Relaxed structures from a DFT study of CCHCHCHC adsorbed on Pt(111)

They can include metastable forms and reference structures, such as a clean host or a free molecule. Learned potentials proposed many of the starting structures, and made any amorphous part.

A slab (C5H3Pt76), relaxed in rev-vdW-DF2 with the first 38 atoms held:
84
Lattice="12.1874 0 0 -6.0937 10.5546 0 0 0 25" pbc="T T F"
Pt 0 0 6
Pt 4.811 0.555 6
Pt 9.622 1.111 6
Pt 2.245 1.667 6
Pt 7.056 2.222 6
Pt -0.321 2.777 6
Pt 4.49 3.333 6
Pt 9.301 3.889 6
Pt 1.924 4.444 6
Pt 6.735 5 6
Pt -0.641 5.555 6
Pt 4.169 6.111 6
Pt -3.207 6.666 6
Pt 1.604 7.222 6
Pt 6.414 7.777 6
Pt -0.962 8.333 6
Pt 3.849 8.888 6
Pt -3.528 9.444 6
Pt 1.283 9.999 6
Pt 3.207 0.37 8.283
Pt 8.018 0.926 8.283
Pt 0.641 1.481 8.283
Pt 5.452 2.037 8.283
Pt 10.263 2.592 8.283
Pt 2.886 3.148 8.283
Pt 7.697 3.703 8.283
Pt 0.321 4.259 8.283
Pt 5.132 4.814 8.283
Pt -2.245 5.37 8.283
Pt 2.566 5.925 8.283
Pt 7.377 6.481 8.283
Pt 0 7.036 8.283
Pt 4.811 7.592 8.283
Pt -2.566 8.147 8.283
Pt 2.245 8.703 8.283
Pt -5.132 9.258 8.283
Pt -0.321 9.814 8.283
Pt 4.49 10.369 8.283
Pt 6.403 0.75 10.534
Pt 8.643 2.416 10.537
Pt 8.326 5.181 10.529
Pt 5.768 6.316 10.536
Pt -1.601 6.842 10.527
Pt 3.21 7.421 10.538
Pt -4.171 7.971 10.534
Pt 0.638 8.517 10.532
Pt -1.93 9.635 10.533
Pt 2.884 10.195 10.534
Pt 1.604 0.208 10.582
Pt 11.232 1.299 10.57
Pt 3.829 1.864 10.581
Pt 1.28 2.969 10.572
Pt 6.05 3.523 10.569
Pt -1.278 4.055 10.565
Pt 3.524 4.632 10.57
Pt 0.973 5.725 10.565
Pt 5.466 9.116 10.573
Pt 4.84 0.534 12.824
Pt 9.555 1.133 12.827
Pt 7.038 2.249 12.843
Pt 9.256 3.929 12.843
Pt 6.733 5.033 12.835
Pt -0.673 5.606 12.848
Pt 4.186 6.191 12.83
Pt -3.214 6.674 12.826
Pt 1.587 7.285 12.836
Pt 6.415 7.796 12.836
Pt -0.967 8.341 12.83
Pt 3.824 8.924 12.841
Pt -3.508 9.411 12.82
Pt 1.275 10.025 12.829
Pt 2.268 1.653 12.929
Pt -0.43 2.854 12.922
Pt 1.894 4.581 12.923
Pt 4.558 3.388 12.985
Pt 6.041 10.511 12.989
C 0.616 1.482 14.078
C 2.906 3.187 14.078
C 0.511 1.92 15.414
C 2.514 3.415 15.413
H -0.348 1.566 15.993
C 1.409 2.807 16.027
H 3.098 4.139 15.99
H 1.192 3.099 17.057

A slab (C5H3Pt76), relaxed in rev-vdW-DF2 with the first 38 atoms held:
84
Lattice="12.1874 0 0 -6.0937 10.5546 0 0 0 25" pbc="T T F"
Pt 0 0 6
Pt 4.811 0.555 6
Pt 9.622 1.111 6
Pt 2.245 1.667 6
Pt 7.056 2.222 6
Pt -0.321 2.777 6
Pt 4.49 3.333 6
Pt 9.301 3.889 6
Pt 1.924 4.444 6
Pt 6.735 5 6
Pt -0.641 5.555 6
Pt 4.169 6.111 6
Pt -3.207 6.666 6
Pt 1.604 7.222 6
Pt 6.414 7.777 6
Pt -0.962 8.333 6
Pt 3.849 8.888 6
Pt -3.528 9.444 6
Pt 1.283 9.999 6
Pt 3.207 0.37 8.283
Pt 8.018 0.926 8.283
Pt 0.641 1.481 8.283
Pt 5.452 2.037 8.283
Pt 10.263 2.592 8.283
Pt 2.886 3.148 8.283
Pt 7.697 3.703 8.283
Pt 0.321 4.259 8.283
Pt 5.132 4.814 8.283
Pt -2.245 5.37 8.283
Pt 2.566 5.925 8.283
Pt 7.377 6.481 8.283
Pt 0 7.036 8.283
Pt 4.811 7.592 8.283
Pt -2.566 8.147 8.283
Pt 2.245 8.703 8.283
Pt -5.132 9.258 8.283
Pt -0.321 9.814 8.283
Pt 4.49 10.369 8.283
Pt 6.435 0.75 10.539
Pt 11.252 1.285 10.533
Pt 3.861 1.845 10.534
Pt 1.298 2.948 10.536
Pt 6.112 3.522 10.536
Pt 3.532 4.628 10.532
Pt 5.788 6.293 10.533
Pt 3.204 7.405 10.526
Pt 5.469 9.067 10.533
Pt 2.897 10.194 10.53
Pt 1.638 0.15 10.573
Pt 8.693 2.44 10.57
Pt -1.274 4.07 10.572
Pt 8.369 5.193 10.582
Pt 0.95 5.732 10.564
Pt -1.59 6.85 10.574
Pt -4.143 7.948 10.578
Pt 0.631 8.518 10.568
Pt -1.918 9.62 10.569
Pt 0.024 -0.001 12.844
Pt 4.865 0.617 12.827
Pt 9.666 1.101 12.83
Pt 2.289 1.682 12.849
Pt 7.096 2.233 12.838
Pt -0.252 2.729 12.836
Pt 4.516 3.338 12.829
Pt 1.984 4.431 12.841
Pt 6.715 4.993 12.821
Pt 4.185 6.116 12.824
Pt 1.668 7.222 12.848
Pt 6.384 7.783 12.821
Pt 3.871 8.896 12.822
Pt 1.349 10.026 12.839
Pt -0.507 5.52 12.921
Pt -3.224 6.668 12.931
Pt -0.832 8.403 12.925
Pt 9.323 3.809 12.994
Pt -3.533 9.524 12.983
C -2.219 5.346 14.081
C -2.547 8.185 14.076
C -1.834 5.572 15.42
C -2.097 8.06 15.406
H -1.519 4.703 16.005
C -1.791 6.837 16.025
H -1.96 8.982 15.979
H -1.432 6.88 17.055

A slab (C5H3Pt76), relaxed in rev-vdW-DF2 with the first 38 atoms held:
84
Lattice="12.1874 0 0 -6.0937 10.5546 0 0 0 25" pbc="T T F"
Pt 0 0 6
Pt 4.811 0.555 6
Pt 9.622 1.111 6
Pt 2.245 1.667 6
Pt 7.056 2.222 6
Pt -0.321 2.777 6
Pt 4.49 3.333 6
Pt 9.301 3.889 6
Pt 1.924 4.444 6
Pt 6.735 5 6
Pt -0.641 5.555 6
Pt 4.169 6.111 6
Pt -3.207 6.666 6
Pt 1.604 7.222 6
Pt 6.414 7.777 6
Pt -0.962 8.333 6
Pt 3.849 8.888 6
Pt -3.528 9.444 6
Pt 1.283 9.999 6
Pt 3.207 0.37 8.283
Pt 8.018 0.926 8.283
Pt 0.641 1.481 8.283
Pt 5.452 2.037 8.283
Pt 10.263 2.592 8.283
Pt 2.886 3.148 8.283
Pt 7.697 3.703 8.283
Pt 0.321 4.259 8.283
Pt 5.132 4.814 8.283
Pt -2.245 5.37 8.283
Pt 2.566 5.925 8.283
Pt 7.377 6.481 8.283
Pt 0 7.036 8.283
Pt 4.811 7.592 8.283
Pt -2.566 8.147 8.283
Pt 2.245 8.703 8.283
Pt -5.132 9.258 8.283
Pt -0.321 9.814 8.283
Pt 4.49 10.369 8.283
Pt 6.411 0.738 10.526
Pt 8.667 2.406 10.536
Pt 6.088 3.514 10.527
Pt 8.345 5.187 10.536
Pt 5.766 6.29 10.529
Pt -1.604 6.849 10.531
Pt 3.205 7.405 10.539
Pt 0.634 8.512 10.54
Pt 2.89 10.185 10.538
Pt 1.605 0.176 10.563
Pt 11.247 1.293 10.585
Pt 3.823 1.844 10.575
Pt 1.282 2.964 10.56
Pt -1.279 4.059 10.552
Pt 3.505 4.622 10.566
Pt 0.967 5.724 10.566
Pt -4.166 7.973 10.566
Pt 5.453 9.08 10.553
Pt -1.945 9.623 10.567
Pt 4.879 0.558 12.824
Pt 9.606 1.118 12.84
Pt 7.074 2.227 12.832
Pt 4.551 3.345 12.822
Pt 9.277 3.902 12.844
Pt 6.746 5.003 12.826
Pt -0.678 5.615 12.833
Pt 4.165 6.109 12.836
Pt 1.596 7.237 12.839
Pt 6.398 7.721 12.827
Pt -0.955 8.34 12.845
Pt 3.822 8.877 12.838
Pt 1.293 10 12.829
Pt 2.284 1.675 12.93
Pt -0.394 2.843 12.92
Pt -3.216 6.661 12.85
Pt 6.036 10.478 12.922
Pt 1.935 4.512 12.996
Pt -3.495 9.393 12.997
C 1.612 0.166 14.11
C 1.287 2.989 14.111
C 1.271 0.299 15.469
C 0.989 2.781 15.47
C 1 1.525 16.092
H 0.691 3.656 16.056
H -4.916 9.934 16.054
H 0.714 1.492 17.145

A slab (C5H3Pt76), relaxed in rev-vdW-DF2 with the first 38 atoms held:
84
Lattice="12.1874 0 0 -6.0937 10.5546 0 0 0 25" pbc="T T F"
Pt 0 0 6
Pt 4.811 0.555 6
Pt 9.622 1.111 6
Pt 2.245 1.667 6
Pt 7.056 2.222 6
Pt -0.321 2.777 6
Pt 4.49 3.333 6
Pt 9.301 3.889 6
Pt 1.924 4.444 6
Pt 6.735 5 6
Pt -0.641 5.555 6
Pt 4.169 6.111 6
Pt -3.207 6.666 6
Pt 1.604 7.222 6
Pt 6.414 7.777 6
Pt -0.962 8.333 6
Pt 3.849 8.888 6
Pt -3.528 9.444 6
Pt 1.283 9.999 6
Pt 3.207 0.37 8.283
Pt 8.018 0.926 8.283
Pt 0.641 1.481 8.283
Pt 5.452 2.037 8.283
Pt 10.263 2.592 8.283
Pt 2.886 3.148 8.283
Pt 7.697 3.703 8.283
Pt 0.321 4.259 8.283
Pt 5.132 4.814 8.283
Pt -2.245 5.37 8.283
Pt 2.566 5.925 8.283
Pt 7.377 6.481 8.283
Pt 0 7.036 8.283
Pt 4.811 7.592 8.283
Pt -2.566 8.147 8.283
Pt 2.245 8.703 8.283
Pt -5.132 9.258 8.283
Pt -0.321 9.814 8.283
Pt 4.49 10.369 8.283
Pt 6.394 0.749 10.53
Pt 8.659 2.416 10.53
Pt 6.065 3.518 10.527
Pt 8.335 5.183 10.531
Pt 5.759 6.305 10.521
Pt 3.202 7.419 10.532
Pt -4.164 7.959 10.533
Pt 0.633 8.517 10.531
Pt 5.46 9.104 10.55
Pt -1.929 9.626 10.53
Pt 2.886 10.198 10.532
Pt 1.601 0.196 10.562
Pt 11.245 1.317 10.601
Pt 3.801 1.852 10.578
Pt 1.269 2.959 10.605
Pt -1.259 4.054 10.638
Pt 3.498 4.628 10.551
Pt 0.95 5.73 10.564
Pt -1.595 6.822 10.565
Pt 4.819 0.573 12.839
Pt 9.557 1.117 12.809
Pt 7.023 2.24 12.826
Pt 4.497 3.344 12.841
Pt 9.178 3.925 12.837
Pt 6.695 5.017 12.823
Pt 4.177 6.14 12.826
Pt -3.237 6.68 12.845
Pt 1.619 7.308 12.822
Pt 6.407 7.751 12.821
Pt -0.966 8.397 12.842
Pt 3.843 8.909 12.826
Pt -3.502 9.407 12.826
Pt 1.262 10.029 12.824
Pt 2.004 4.512 12.905
Pt 6.087 10.449 12.91
Pt 2.313 1.662 12.985
Pt -0.701 5.728 12.983
Pt -0.477 2.888 13.077
C 0.671 1.367 14.041
C 0.375 4.484 14.058
C -0.065 1.98 15.099
H 11.301 1.369 15.497
C 0.633 4.293 15.469
C 0.414 3.059 15.977
H 1.018 5.128 16.059
H 0.546 2.839 17.04
